Relaxed structures from a DFT study of interstitial H near the interface of GeO2 on Ge(001)

They can include metastable forms and reference structures, such as a clean host or a free molecule. Learned potentials proposed many of the starting structures, and made any amorphous part.

A periodic cell (Ge124H7O63, charge +1), relaxed in r2SCAN:
194
Lattice="11.3532 0 0 0 11.3532 0 0.4811 -0.3806 28.5721" pbc="T T T"
O 4.998 4.848 0.106
H 4.347 9.291 0.067
O 5.77 0.601 0.59
O 3.153 2.845 0.82
O 8.563 8.246 0.789
H 11.134 5.443 1.018
Ge 7.201 1.389 1.316
Ge 2.022 7.456 1.299
Ge 9.748 9.489 1.312
Ge 1.962 1.668 1.438
Ge 4.272 4.046 1.51
Ge 10.173 4.375 1.535
Ge 3.857 9.184 1.493
Ge 7.441 7.127 1.661
Ge 8.593 11.206 2.649
Ge 0.183 8.417 2.66
Ge 3.046 11.197 2.704
Ge 0.174 2.766 2.757
Ge 5.908 2.809 2.832
Ge 2.938 5.65 2.75
Ge 5.727 8.37 2.864
Ge 8.735 5.613 3.029
Ge 10.063 1.278 4.088
Ge 1.516 9.898 4.149
Ge 4.484 1.273 4.157
Ge 1.546 4.212 4.195
Ge 7.181 9.876 4.174
Ge 7.253 4.186 4.319
Ge 4.39 6.922 4.281
Ge 10.211 7.063 4.268
Ge 3.017 2.741 5.533
Ge 8.702 2.705 5.601
Ge 2.954 8.439 5.58
Ge 8.674 8.474 5.57
Ge 0.106 11.272 5.59
Ge 0.196 5.6 5.685
Ge 5.808 5.561 5.715
Ge 5.848 11.273 5.659
Ge 1.565 1.348 6.967
Ge 10.098 4.154 7.03
Ge 7.27 7.042 7.011
Ge 4.396 9.838 7.016
Ge 10.064 9.861 7.046
Ge 7.281 1.325 7.059
Ge 4.392 4.116 7.068
Ge 1.602 7.02 7.075
Ge 2.973 -0.075 8.396
Ge 0.178 2.749 8.436
Ge 8.667 5.596 8.412
Ge 5.839 8.435 8.437
Ge 8.675 -0.084 8.493
Ge 5.844 2.727 8.465
Ge 3.007 5.58 8.481
Ge 0.142 8.426 8.45
Ge 4.388 1.314 9.848
Ge 7.261 4.191 9.841
Ge 1.587 9.851 9.833
Ge 10.125 1.337 9.877
Ge 1.575 4.154 9.89
Ge 4.451 7.005 9.874
Ge 10.071 6.994 9.863
Ge 7.234 9.848 9.893
Ge 8.701 2.8 11.243
Ge 0.196 -0.106 11.271
Ge 5.768 -0.1 11.284
Ge 3.012 2.734 11.304
Ge 5.845 5.568 11.291
Ge 11.495 5.58 11.278
Ge 8.658 8.414 11.294
Ge 3.026 8.454 11.253
Ge 7.198 1.407 12.573
Ge 1.599 7.024 12.624
Ge 1.624 1.269 12.721
Ge 4.418 4.175 12.734
Ge 10.105 4.167 12.735
Ge 7.229 6.99 12.72
Ge 10.125 9.834 12.673
Ge 4.378 9.852 12.775
Ge 8.618 -0.021 13.891
Ge 5.838 2.736 14.138
Ge 11.569 2.696 14.085
Ge 2.959 5.615 14.092
Ge 8.687 5.625 14.134
Ge 0.244 8.412 14.094
Ge 5.787 8.393 14.153
Ge 2.988 -0.102 14.285
Ge 7.318 9.877 15.337
Ge 10.06 1.256 15.371
Ge 1.621 4.13 15.501
Ge 7.302 4.157 15.54
Ge 10.21 6.977 15.51
Ge 4.242 7.074 15.63
Ge 4.522 1.284 15.662
Ge 1.542 9.781 15.729
Ge 9.182 8.918 16.559
Ge 10.887 10.783 16.734
Ge 8.97 2.894 16.806
Ge 5.609 5.429 16.784
Ge 6.028 -0.2 16.917
Ge 3.322 3.044 16.931
Ge 11.353 5.294 16.886
O 10.074 4.154 17.338
Ge 2.912 8.419 17.331
O 4.501 4.281 17.53
H 6.909 0.629 17.851
H 7.183 7.095 17.888
O 8.379 8.441 18.123
H 0.58 5.705 18.219
O 10.878 0.248 18.32
O 6.425 6.58 18.261
O 8.449 2.198 18.354
O 2.508 2.48 18.395
Ge 4.658 9.781 18.397
O 2.091 7.464 18.659
O 3.907 -0.215 19.242
O 10.679 7.465 19.492
O 6.755 4.008 19.568
Ge 9.185 8.361 19.691
O 5.474 8.846 19.707
O 1.049 9.76 19.727
Ge 8.241 3.076 19.843
Ge 0.963 8.024 19.894
Ge 11.037 10.847 19.878
Ge 6.292 7.353 19.987
Ge 2.573 2.952 20.075
O 9.619 4.069 20.206
O 3.837 4.137 20.276
O 9.582 9.943 20.315
O 1.098 3.778 20.456
O 7.928 7.539 20.587
Ge 5.481 4.402 20.724
Ge 3.946 0.248 20.919
O 5.512 6.147 20.944
O 11.421 0.774 20.955
O 2.802 1.55 21.084
O 8.02 1.95 21.155
O 5.573 0.764 21.291
Ge 10.951 3.928 21.331
O 1.292 7.628 21.558
O 3.527 10.2 21.856
Ge 6.56 1.934 22.123
O 10.917 5.466 22.105
O 5.881 3.556 22.195
O 10.666 2.777 22.603
O 5.704 8.372 22.575
Ge 11.203 1.118 22.657
Ge 0.447 6.751 22.841
O 10.029 -0.001 23.241
Ge 4.44 9.486 23.159
O 3.39 2.839 23.593
O 10.457 7.588 23.64
O 1.268 0.983 23.67
O 6.981 1.534 23.745
O 7.723 6.436 23.741
Ge 6.134 7.182 23.834
O 1.721 6.256 23.936
H 3.925 3.523 24.014
O 4.692 6.15 24.017
O 3.247 8.63 24.099
O 5.045 10.838 24.082
Ge 2.092 2.229 24.587
Ge 9.259 6.751 24.646
Ge 3.202 6.952 24.592
O 7.927 10.364 24.639
Ge 6.562 0.103 24.652
Ge 9.527 -0.268 24.906
O 0.983 3.539 24.885
O 10.072 5.273 25.116
O 6.05 8.286 25.198
O 10.493 9.795 25.549
H 9.514 0.99 25.749
O 2.81 1.498 26
Ge 11.254 4.32 25.995
O 8.751 7.661 26.064
O 6.391 0.688 26.289
O 3.102 6.759 26.324
O 1.705 10.175 26.49
Ge 7.107 8.048 26.564
O 10.381 3.024 26.8
O 11.792 7.727 26.912
Ge 11.521 9.448 26.892
Ge 2.65 0.15 27.084
O 0.892 5.107 27.213
O 6.393 6.63 27.282
Ge 1.733 6.648 27.448
O 6.924 9.49 27.532
O 4.191 10.769 27.472
O 8.116 4.376 27.649
Ge 5.927 10.957 27.57
Ge 9.347 3.245 28.215
Ge 6.943 5.429 28.442
O 10.796 9.93 28.414
O 1.77 0.671 28.502
O 8.59 1.672 28.513

A periodic cell (Ge124H7O63, charge -1), relaxed in r2SCAN:
194
Lattice="11.3532 0 0 0 11.3532 0 0.4811 -0.3806 28.5721" pbc="T T T"
H 4.32 9.31 0.047
O 4.99 4.835 0.07
O 5.839 0.48 0.49
O 3.136 2.823 0.792
O 8.558 8.251 0.768
H 11.117 5.435 0.998
Ge 7.199 1.346 1.254
Ge 2.026 7.46 1.292
Ge 9.742 9.487 1.302
Ge 1.949 1.652 1.44
Ge 4.26 4.031 1.473
Ge 10.153 4.372 1.523
Ge 3.846 9.194 1.477
Ge 7.41 7.125 1.587
Ge 0.17 8.401 2.642
Ge 8.579 11.194 2.636
Ge 0.152 2.757 2.74
Ge 2.925 5.632 2.723
Ge 3.026 11.185 2.709
Ge 5.889 2.766 2.775
Ge 5.712 8.356 2.832
Ge 8.689 5.609 2.984
Ge 4.469 1.257 4.143
Ge 10.044 1.264 4.073
Ge 1.493 9.876 4.139
Ge 1.528 4.2 4.176
Ge 10.175 7.046 4.238
Ge 7.162 9.856 4.154
Ge 7.227 4.153 4.268
Ge 4.374 6.904 4.252
Ge 2.994 2.721 5.518
Ge 8.672 2.687 5.576
Ge 2.932 8.413 5.562
Ge 8.646 8.453 5.557
Ge 5.825 11.248 5.644
Ge 11.434 11.251 5.574
Ge 5.785 5.526 5.673
Ge 0.161 5.581 5.661
Ge 1.537 1.324 6.95
Ge 7.255 1.305 7.042
Ge 4.371 4.096 7.046
Ge 10.063 4.131 7.01
Ge 7.234 7.004 6.982
Ge 4.367 9.812 7.002
Ge 10.038 9.841 7.03
Ge 1.571 6.998 7.055
Ge 2.939 -0.104 8.382
Ge 11.493 2.721 8.416
Ge 8.627 5.567 8.396
Ge 5.803 8.392 8.415
Ge 11.464 8.403 8.438
Ge 8.643 -0.109 8.477
Ge 5.812 2.702 8.453
Ge 2.977 5.552 8.458
Ge 4.352 1.285 9.834
Ge 7.224 4.163 9.839
Ge 10.03 6.967 9.841
Ge 1.554 9.825 9.83
Ge 10.085 1.313 9.87
Ge 1.543 4.125 9.86
Ge 4.409 6.973 9.868
Ge 7.205 9.803 9.86
Ge 8.659 2.767 11.25
Ge 11.461 5.55 11.241
Ge 5.732 11.196 11.243
Ge 11.505 -0.132 11.267
Ge 2.966 2.706 11.284
Ge 5.801 5.538 11.293
Ge 2.977 8.416 11.259
Ge 8.621 8.379 11.28
Ge 7.144 1.338 12.544
Ge 1.531 6.983 12.625
Ge 1.579 1.245 12.717
Ge 4.353 4.141 12.726
Ge 10.088 4.152 12.716
Ge 7.194 6.968 12.715
Ge 10.086 9.799 12.673
Ge 4.357 9.807 12.763
Ge 8.573 -0.065 13.888
Ge 5.776 2.666 14.081
Ge 11.525 2.674 14.095
Ge 2.915 5.61 14.093
Ge 8.655 5.585 14.11
Ge 11.543 8.375 14.115
Ge 5.729 8.335 14.171
Ge 2.943 -0.155 14.253
Ge 7.27 9.837 15.34
Ge 9.998 1.233 15.37
Ge 7.16 4.158 15.407
Ge 1.584 4.114 15.513
Ge 10.122 6.977 15.545
Ge 4.434 1.242 15.634
Ge 4.322 6.89 15.655
Ge 1.55 9.722 15.735
Ge 9.118 8.935 16.641
Ge 8.808 2.907 16.697
Ge 10.89 10.772 16.714
Ge 5.956 -0.22 16.888
Ge 3.317 3.041 16.936
Ge 11.271 5.267 16.873
Ge 5.809 5.429 16.981
O 9.935 4.161 17.2
Ge 2.969 8.32 17.323
O 4.633 4.094 17.403
H 6.847 0.658 17.769
O 8.315 8.678 18.231
O 11.002 0.296 18.281
O 8.306 2.308 18.303
H 0.422 5.607 18.259
O 2.55 2.695 18.507
Ge 4.641 9.82 18.479
O 1.992 7.382 18.574
H 5.881 6.416 18.72
O 3.857 -0.106 19.223
O 10.565 7.554 19.511
O 1.128 9.711 19.644
O 5.534 6.516 19.671
Ge 8.415 3.19 19.804
O 7.154 4.418 19.752
Ge 0.9 7.989 19.819
Ge 9.138 8.573 19.765
Ge 11.208 10.897 19.833
O 5.586 9.22 19.869
O 10.028 3.829 20.017
Ge 2.873 3.23 20.141
O 4.104 4.456 20.273
O 9.724 10.116 20.359
Ge 6.2 7.812 20.749
O 1.439 4.023 20.75
Ge 5.757 4.788 20.785
Ge 4.071 0.373 20.881
O 0.431 0.742 20.936
O 7.955 7.943 20.868
O 3.145 1.819 21.141
O 8.14 2.06 21.111
O 5.745 0.685 21.299
Ge 11.16 3.91 21.338
O 1.238 7.58 21.493
O 6.16 6.204 21.868
O 3.532 10.391 21.887
Ge 6.645 2.006 22.02
O 5.899 3.563 22.079
O 10.852 5.408 22.154
O 5.636 8.417 22.441
Ge 11.443 1.085 22.615
O 10.848 2.72 22.575
Ge 0.394 6.743 22.798
Ge 4.438 9.583 23.129
O 10.281 -0.068 23.175
Ge 6.129 6.835 23.604
O 10.416 7.57 23.624
O 1.478 1.003 23.677
O 7.045 1.597 23.667
O 3.585 2.903 23.767
O 7.768 6.18 23.894
O 1.661 6.33 23.945
H 3.886 3.785 24.02
O 4.555 6.06 24.001
O 3.262 8.66 24.009
O 5.132 10.8 24.151
O 8.015 10.423 24.499
Ge 6.658 0.171 24.569
Ge 2.21 2.282 24.622
Ge 3.168 7 24.561
Ge 9.277 6.691 24.663
Ge 9.63 -0.263 24.795
O 1.055 3.559 24.886
O 6.086 8.103 24.883
O 10.166 5.287 25.197
H 9.626 1.022 25.601
O 10.485 9.781 25.552
Ge 11.342 4.315 26.025
O 8.738 7.656 26.039
O 2.795 1.543 26.091
O 6.481 0.697 26.232
O 3.085 6.901 26.306
Ge 7.032 7.953 26.338
O 1.695 10.165 26.479
O 10.457 3.02 26.826
Ge 11.506 9.45 26.898
O 11.759 7.726 26.984
Ge 2.643 0.136 27.085
O 6.34 6.552 27.128
O 1 5.102 27.229
O 6.788 9.39 27.3
O 4.203 10.775 27.405
Ge 5.941 10.925 27.446
Ge 1.756 6.686 27.454
O 8.112 4.344 27.607
Ge 9.357 3.237 28.192
Ge 6.923 5.426 28.343
O 10.775 9.956 28.411
O 1.769 0.59 28.529
O 8.611 1.656 28.479

A periodic cell (Ge124H7O63, charge +1), relaxed in HSE06:
194
Lattice="11.3532 0 0 0 11.3532 0 0.4811 -0.3806 28.5721" pbc="T T T"
O 4.991 4.85 0.14
H 4.311 9.304 0.078
O 5.799 0.555 0.588
O 8.567 8.242 0.814
O 3.147 2.832 0.856
H 11.146 5.438 1.035
Ge 7.201 1.361 1.333
Ge 2.023 7.431 1.308
Ge 9.755 9.476 1.326
Ge 1.959 1.655 1.461
Ge 4.266 4.032 1.529
Ge 10.176 4.37 1.542
Ge 3.845 9.174 1.511
Ge 7.44 7.119 1.661
Ge 0.18 8.394 2.666
Ge 3.032 11.183 2.727
Ge 8.594 11.189 2.665
Ge 0.164 2.753 2.765
Ge 5.898 2.784 2.839
Ge 2.932 5.635 2.766
Ge 5.723 8.356 2.868
Ge 8.725 5.599 3.031
Ge 10.056 1.266 4.096
Ge 4.472 1.258 4.17
Ge 1.534 4.199 4.203
Ge 1.502 9.878 4.157
Ge 7.172 9.862 4.179
Ge 7.243 4.17 4.318
Ge 4.382 6.912 4.287
Ge 10.2 7.048 4.273
Ge 3.004 2.728 5.537
Ge 8.691 2.692 5.602
Ge 2.942 8.426 5.582
Ge 8.661 8.46 5.572
Ge 0.093 11.257 5.596
Ge 5.798 5.545 5.715
Ge 0.182 5.586 5.69
Ge 5.837 11.258 5.665
Ge 1.55 1.336 6.968
Ge 10.081 4.142 7.031
Ge 7.256 7.029 7.01
Ge 4.38 9.826 7.017
Ge 10.047 9.85 7.047
Ge 7.268 1.315 7.059
Ge 4.376 4.105 7.066
Ge 1.588 7.009 7.074
Ge 2.956 -0.087 8.394
Ge 0.159 2.736 8.433
Ge 8.651 5.587 8.411
Ge 5.82 8.42 8.433
Ge 11.477 8.415 8.445
Ge 8.657 -0.094 8.491
Ge 5.827 2.716 8.461
Ge 2.99 5.567 8.477
Ge 4.368 1.307 9.842
Ge 7.238 4.184 9.834
Ge 1.566 9.84 9.827
Ge 10.103 1.329 9.874
Ge 1.553 4.146 9.882
Ge 4.428 6.993 9.87
Ge 10.055 6.987 9.86
Ge 7.213 9.835 9.882
Ge 8.679 2.797 11.233
Ge 2.997 8.439 11.247
Ge 5.748 -0.113 11.268
Ge 11.525 -0.117 11.262
Ge 2.985 2.727 11.292
Ge 5.821 5.558 11.286
Ge 11.478 5.573 11.274
Ge 8.637 8.406 11.285
Ge 7.176 1.396 12.55
Ge 1.572 7.015 12.635
Ge 1.597 1.261 12.705
Ge 4.385 4.167 12.723
Ge 10.081 4.168 12.724
Ge 7.212 6.981 12.706
Ge 10.102 9.824 12.664
Ge 4.353 9.841 12.752
Ge 8.603 -0.019 13.871
Ge 5.8 2.712 14.101
Ge 11.541 2.694 14.065
Ge 2.938 5.607 14.103
Ge 8.667 5.624 14.13
Ge 5.772 8.393 14.125
Ge 11.551 8.399 14.098
Ge 2.956 -0.12 14.253
Ge 7.3 9.878 15.301
Ge 10.035 1.264 15.359
Ge 1.573 4.121 15.497
Ge 7.239 4.153 15.481
Ge 10.161 6.986 15.539
Ge 4.478 1.263 15.621
Ge 4.221 7.11 15.614
Ge 1.496 9.792 15.7
Ge 9.142 8.953 16.567
Ge 5.566 5.43 16.732
Ge 10.851 10.793 16.728
Ge 8.902 2.898 16.756
Ge 6 -0.203 16.87
Ge 3.277 3.008 16.893
Ge 11.299 5.282 16.885
O 9.97 4.184 17.28
Ge 2.867 8.437 17.283
O 4.482 4.226 17.415
H 6.862 0.632 17.815
H 0.53 5.632 18.234
O 8.373 8.724 18.168
O 10.831 0.195 18.348
O 8.383 2.208 18.312
Ge 4.647 9.753 18.327
O 2.526 2.478 18.404
O 6.458 6.15 18.351
O 2.066 7.433 18.575
H 6.837 5.303 18.758
O 3.99 11.084 19.273
O 10.661 7.494 19.378
O 5.451 8.652 19.498
O 6.945 4.097 19.693
Ge 9.199 8.419 19.667
O 1.087 9.722 19.655
Ge 8.373 3.024 19.838
Ge 0.948 7.993 19.814
Ge 6.354 7.257 19.873
Ge 11.097 10.812 19.896
Ge 2.696 2.948 20.07
O 9.831 3.899 20.122
O 4.018 4.082 20.186
O 7.96 7.51 20.496
O 9.697 9.897 20.451
O 1.285 3.812 20.573
Ge 5.579 4.408 20.813
Ge 4.04 0.219 20.931
O 11.572 0.703 20.978
O 5.636 6.142 21.009
O 2.962 1.569 21.089
O 8.092 1.931 21.151
O 5.673 0.706 21.307
Ge 11.081 3.879 21.341
O 1.239 7.591 21.48
O 3.581 10.211 21.894
Ge 6.647 1.881 22.131
O 10.929 5.415 22.093
O 5.954 3.492 22.225
O 10.762 2.716 22.583
O 5.718 8.386 22.585
Ge 11.322 1.071 22.667
Ge 0.443 6.731 22.795
Ge 4.473 9.485 23.199
O 10.156 -0.04 23.265
O 10.455 7.539 23.614
O 1.386 0.997 23.675
O 3.441 2.916 23.682
O 7.727 6.409 23.717
O 7.058 1.499 23.752
Ge 6.144 7.164 23.8
O 1.742 6.271 23.865
O 4.698 6.145 23.986
H 3.983 3.563 24.141
O 3.281 8.622 24.125
O 5.103 10.828 24.11
Ge 2.142 2.252 24.629
Ge 9.257 6.712 24.623
Ge 3.21 6.935 24.568
O 7.986 10.355 24.618
Ge 6.623 0.083 24.668
Ge 9.587 -0.299 24.905
O 0.98 3.512 24.915
O 10.074 5.248 25.114
O 6.071 8.243 25.178
O 10.5 9.758 25.596
H 9.569 0.969 25.733
Ge 11.244 4.299 26.007
O 8.743 7.614 26.037
O 2.831 1.526 26.051
O 6.453 0.649 26.304
O 3.09 6.692 26.289
Ge 7.11 8.006 26.548
O 1.703 10.218 26.482
O 10.367 3.017 26.814
O 0.501 7.74 26.949
Ge 11.557 9.448 26.92
Ge 2.675 0.156 27.1
O 0.868 5.105 27.217
O 6.403 6.597 27.275
Ge 1.755 6.615 27.449
O 4.216 10.767 27.449
O 6.909 9.443 27.511
Ge 5.948 10.924 27.571
O 8.098 4.335 27.686
Ge 9.345 3.225 28.233
Ge 6.936 5.411 28.448
O 10.836 9.911 28.444
O 1.8 0.643 28.525
O 8.612 1.655 28.56

A periodic cell (Ge124H7O63, charge +1), relaxed in HSE06:
194
Lattice="11.3532 0 0 0 11.3532 0 0.4811 -0.3806 28.5721" pbc="T T T"
O 4.959 4.86 0.126
H 4.268 9.349 0.084
O 5.791 0.535 0.551
O 3.122 2.822 0.846
O 8.543 8.246 0.795
H 11.117 5.435 1.026
Ge 7.178 1.352 1.324
Ge 2.011 7.439 1.325
Ge 9.735 9.474 1.326
Ge 1.945 1.647 1.482
Ge 4.241 4.029 1.517
Ge 10.149 4.372 1.548
Ge 3.824 9.191 1.523
Ge 7.412 7.126 1.643
Ge 0.151 8.387 2.674
Ge 8.567 11.181 2.666
Ge 0.136 2.747 2.766
Ge 5.868 2.773 2.83
Ge 2.908 5.624 2.768
Ge 3.006 11.182 2.761
Ge 5.698 8.353 2.868
Ge 8.687 5.599 3.025
Ge 10.028 1.258 4.099
Ge 4.451 1.254 4.187
Ge 1.505 4.19 4.208
Ge 1.47 9.866 4.172
Ge 7.147 9.853 4.187
Ge 7.211 4.158 4.312
Ge 4.356 6.904 4.287
Ge 10.165 7.039 4.278
Ge 2.972 2.717 5.549
Ge 8.658 2.681 5.604
Ge 2.912 8.41 5.591
Ge 8.629 8.448 5.584
Ge 11.411 11.245 5.604
Ge 5.766 5.53 5.715
Ge 0.146 5.573 5.695
Ge 5.811 11.245 5.678
Ge 1.516 1.32 6.977
Ge 10.044 4.127 7.039
Ge 7.219 7.009 7.016
Ge 4.348 9.81 7.028
Ge 7.239 1.304 7.069
Ge 4.345 4.093 7.075
Ge 1.554 6.994 7.082
Ge 10.014 9.838 7.059
Ge 2.918 -0.107 8.405
Ge 11.473 2.716 8.442
Ge 8.61 5.566 8.422
Ge 5.782 8.396 8.444
Ge 8.623 -0.111 8.504
Ge 5.791 2.7 8.472
Ge 2.954 5.548 8.486
Ge 11.443 8.399 8.457
Ge 1.53 9.82 9.845
Ge 4.332 1.286 9.851
Ge 10.065 1.311 9.892
Ge 1.515 4.125 9.887
Ge 7.198 4.164 9.854
Ge 4.388 6.969 9.887
Ge 10.013 6.968 9.865
Ge 7.18 9.81 9.889
Ge 5.71 -0.146 11.27
Ge 11.483 -0.139 11.28
Ge 2.943 2.704 11.299
Ge 8.634 2.773 11.258
Ge 5.777 5.533 11.311
Ge 11.434 5.551 11.273
Ge 2.954 8.41 11.268
Ge 8.598 8.381 11.299
Ge 7.127 1.357 12.563
Ge 1.513 6.986 12.647
Ge 1.558 1.24 12.719
Ge 4.33 4.137 12.743
Ge 10.043 4.156 12.735
Ge 7.173 6.959 12.727
Ge 10.059 9.799 12.686
Ge 4.327 9.807 12.763
Ge 8.551 -0.056 13.896
Ge 5.747 2.666 14.109
Ge 11.496 2.675 14.074
Ge 2.873 5.584 14.114
Ge 8.626 5.599 14.15
Ge 11.505 8.371 14.125
Ge 5.728 8.357 14.159
Ge 2.92 -0.159 14.251
Ge 7.264 9.839 15.348
Ge 9.989 1.243 15.362
Ge 1.517 4.095 15.523
Ge 7.167 4.127 15.458
Ge 4.419 1.21 15.639
Ge 4.196 7.026 15.623
Ge 10.104 6.98 15.582
Ge 1.486 9.754 15.713
Ge 8.825 2.881 16.733
Ge 9.111 8.955 16.65
Ge 10.858 10.796 16.73
Ge 5.556 5.395 16.764
Ge 3.232 2.971 16.898
Ge 11.233 5.258 16.908
Ge 5.957 11.116 16.909
O 9.864 4.195 17.252
Ge 2.863 8.374 17.303
O 4.49 4.115 17.367
H 6.811 0.628 17.836
O 6.257 6.218 18.191
O 10.976 0.279 18.314
O 8.349 2.215 18.319
H 0.421 5.587 18.283
O 8.337 8.79 18.263
Ge 4.596 9.755 18.418
O 2.528 2.552 18.477
H 6.917 5.624 18.582
O 1.97 7.379 18.551
O 3.932 -0.187 19.268
O 10.563 7.555 19.51
O 1.127 9.698 19.622
O 7.163 4.276 19.739
Ge 8.477 3.079 19.813
Ge 0.899 7.983 19.806
Ge 9.172 8.6 19.764
O 5.324 8.819 19.787
Ge 11.228 10.892 19.857
O 10.043 3.782 20.036
Ge 2.854 3.112 20.087
O 4.159 4.284 20.11
O 9.768 10.099 20.427
O 1.467 3.946 20.715
Ge 5.74 4.526 20.751
Ge 6.242 7.809 20.788
O 7.964 7.931 20.838
Ge 4.121 0.318 20.907
O 0.479 0.705 20.971
O 3.212 1.769 21.142
O 8.177 2.001 21.146
O 5.794 0.64 21.313
Ge 11.199 3.869 21.335
O 5.808 6.198 21.275
O 1.239 7.58 21.471
O 3.627 10.307 21.889
Ge 6.707 1.92 22.074
O 5.956 3.494 22.129
O 10.908 5.384 22.108
O 5.763 8.367 22.524
Ge 11.491 1.065 22.645
O 10.873 2.687 22.56
Ge 0.421 6.722 22.766
O 10.349 -0.083 23.23
Ge 4.479 9.567 23.189
O 10.433 7.53 23.59
O 1.545 1.029 23.669
O 7.067 1.578 23.725
O 7.731 6.327 23.707
O 3.531 3.004 23.806
Ge 6.146 7.034 23.812
O 1.714 6.302 23.871
O 4.659 6.122 23.967
O 3.337 8.614 24.052
O 5.199 10.808 24.127
H 4.07 3.619 24.311
O 8.063 10.422 24.514
Ge 6.71 0.149 24.639
Ge 9.271 6.688 24.614
Ge 3.182 6.944 24.561
Ge 2.205 2.297 24.674
Ge 9.681 -0.282 24.839
O 0.977 3.502 24.919
O 10.085 5.241 25.127
O 6.094 8.222 25.081
H 9.667 1.008 25.637
O 10.48 9.748 25.61
Ge 11.257 4.294 26.023
O 8.728 7.611 25.997
O 2.828 1.573 26.126
O 6.516 0.665 26.284
O 3.095 6.742 26.281
O 1.685 10.25 26.447
Ge 7.095 7.991 26.502
O 10.367 3.024 26.832
O 0.511 7.75 26.935
Ge 11.557 9.457 26.924
Ge 2.678 0.155 27.108
O 0.897 5.113 27.208
O 6.386 6.571 27.2
O 4.234 10.751 27.347
O 6.89 9.435 27.435
Ge 1.762 6.633 27.461
Ge 5.956 10.932 27.525
O 8.071 4.329 27.676
Ge 9.324 3.227 28.239
Ge 6.908 5.415 28.424
O 10.837 9.908 28.448
O 1.818 0.567 28.56
O 8.594 1.654 28.556
